Relaxed crystal structures

Fe2Pd3 (Cmcm), relaxed in r2SCAN:
{"group": "Cmcm", "cell": {"a": 14.095, "b": 4.524, "c": 4.443}, "sites": [["Fe", "8g", 0.1031, 0.2101, 0.25], ["Pd", "4c", 0, 0.7051, 0.25], ["Pd", "8g", 0.1937, 0.7061, 0.25]]}

FePdPt (I4mm), relaxed in r2SCAN:
{"group": "I4mm", "cell": {"a": 2.745, "c": 11.351}, "sites": [["Fe", "2a", 0, 0, 0], ["Pd", "2a", 0, 0, 0.341], ["Pt", "2a", 0, 0, 0.6569]]}

Fe3Pd2Pt (Cmmm), relaxed in r2SCAN:
{"group": "Cmmm", "cell": {"a": 11.532, "b": 3.846, "c": 3.723}, "sites": [["Pt", "2a", 0, 0, 0], ["Pd", "4g", 0.3322, 0, 0], ["Fe", "2c", 0.5, 0, 0.5], ["Fe", "4h", 0.1658, 0, 0.5]]}

FeCoPd2Pt2 (Amm2), relaxed in r2SCAN:
{"group": "Amm2", "cell": {"a": 3.867, "b": 3.86, "c": 11.315}, "sites": [["Fe", "2a", 0, 0, 0], ["Co", "2b", 0.5, 0, 0.4987], ["Pt", "2b", 0.5, 0, 0.1562], ["Pt", "2a", 0, 0, 0.6563], ["Pd", "2a", 0, 0, 0.3408], ["Pd", "2b", 0.5, 0, 0.8409]]}

FeIrPd2 (P4/mmm), relaxed in r2SCAN:
{"group": "P4/mmm", "cell": {"a": 3.79, "c": 3.933}, "sites": [["Fe", "1a", 0, 0, 0], ["Ir", "1c", 0.5, 0.5, 0], ["Pd", "2e", 0, 0.5, 0.5]]}

WFe3Pd4 (I4/mmm), relaxed in r2SCAN:
{"group": "I4/mmm", "cell": {"a": 5.399, "c": 7.707}, "sites": [["W", "2a", 0, 0, 0], ["Fe", "2b", 0, 0, 0.5], ["Fe", "4c", 0, 0.5, 0], ["Pd", "8f", 0.25, 0.25, 0.25]]}

FePdPt (Cmmm), relaxed in r2SCAN:
{"group": "Cmmm", "cell": {"a": 11.651, "b": 3.866, "c": 3.808}, "sites": [["Pd", "2a", 0, 0, 0], ["Pt", "4g", 0.3316, 0, 0], ["Pd", "2c", 0.5, 0, 0.5], ["Fe", "4h", 0.1689, 0, 0.5]]}

Fe9Pd9Pt8 (P4/m), relaxed in r2SCAN:
{"group": "P4/m", "cell": {"a": 9.929, "c": 3.757}, "sites": [["Pd", "1a", 0, 0, 0], ["Pd", "4j", 0.2395, 0.8432, 0], ["Pt", "4j", 0.388, 0.0819, 0], ["Pt", "4j", 0.463, 0.6904, 0], ["Pd", "4k", 0.1958, 0.0409, 0.5], ["Fe", "4k", 0.4251, 0.8905, 0.5], ["Fe", "4k", 0.3427, 0.2729, 0.5], ["Fe", "1d", 0.5, 0.5, 0.5]]}

Fe8Pd9Pt9 (P4/m), relaxed in r2SCAN:
{"group": "P4/m", "cell": {"a": 9.928, "c": 3.789}, "sites": [["Pd", "1a", 0, 0, 0], ["Pd", "4j", 0.235, 0.8458, 0], ["Fe", "4j", 0.383, 0.0802, 0], ["Fe", "4j", 0.4653, 0.6935, 0], ["Pd", "4k", 0.2005, 0.0412, 0.5], ["Pt", "4k", 0.4292, 0.8836, 0.5], ["Pt", "4k", 0.3476, 0.2753, 0.5], ["Pt", "1d", 0.5, 0.5, 0.5]]}

Fe5Pd6Pt7 (Pmm2), relaxed in r2SCAN:
{"group": "Pmm2", "cell": {"a": 8.259, "b": 3.815, "c": 8.244}, "sites": [["Fe", "1a", 0, 0, 0], ["Fe", "1a", 0, 0, 0.3368], ["Fe", "1a", 0, 0, 0.6634], ["Fe", "2e", 0.3339, 0, -0.0001], ["Pd", "2e", 0.3304, 0, 0.3298], ["Pd", "2e", 0.3304, 0, 0.6705], ["Pt", "2f", 0.1646, 0.5, 0.1645], ["Pt", "2f", 0.1644, 0.5, 0.836], ["Pt", "2f", 0.1612, 0.5, 0.4996], ["Pt", "1d", 0.5, 0.5, 0.842], ["Pd", "1d", 0.5, 0.5, 0.1632], ["Pd", "1d", 0.5, 0.5, 0.5009]]}

Fe4CoPd6Pt7 (Pmm2), relaxed in r2SCAN:
{"group": "Pmm2", "cell": {"a": 8.251, "b": 3.802, "c": 8.249}, "sites": [["Co", "1a", 0, 0, 0], ["Fe", "1a", 0, 0, 0.3291], ["Fe", "1a", 0, 0, 0.6708], ["Fe", "2e", 0.327, 0, -0.0004], ["Pd", "2e", 0.33, 0, 0.3295], ["Pd", "2e", 0.33, 0, 0.6709], ["Pt", "2f", 0.1638, 0.5, 0.1641], ["Pt", "2f", 0.1638, 0.5, 0.837], ["Pt", "2f", 0.1603, 0.5, 0.4998], ["Pt", "1d", 0.5, 0.5, 0.8429], ["Pd", "1d", 0.5, 0.5, 0.1622], ["Pd", "1d", 0.5, 0.5, 0.5009]]}

Fe4CoPd6Pt7 (Amm2), relaxed in r2SCAN:
{"group": "Amm2", "cell": {"a": 3.877, "b": 3.864, "c": 34.587}, "sites": [["Fe", "2a", 0, 0, 0], ["Pd", "2b", 0.5, 0, 0.5002], ["Pt", "2b", 0.5, 0, 0.0571], ["Pt", "2a", 0, 0, 0.5569], ["Fe", "2a", 0, 0, 0.1096], ["Co", "2b", 0.5, 0, 0.6097], ["Pt", "2b", 0.5, 0, 0.1623], ["Pt", "2a", 0, 0, 0.6624], ["Fe", "2a", 0, 0, 0.219], ["Pd", "2b", 0.5, 0, 0.7193], ["Pt", "2b", 0.5, 0, 0.2752], ["Pt", "2a", 0, 0, 0.7753], ["Fe", "2a", 0, 0, 0.3322], ["Pt", "2b", 0.5, 0, 0.8315], ["Pd", "2b", 0.5, 0, 0.3869], ["Pd", "2a", 0, 0, 0.8864], ["Pd", "2a", 0, 0, 0.4458], ["Pd", "2b", 0.5, 0, 0.9452]]}
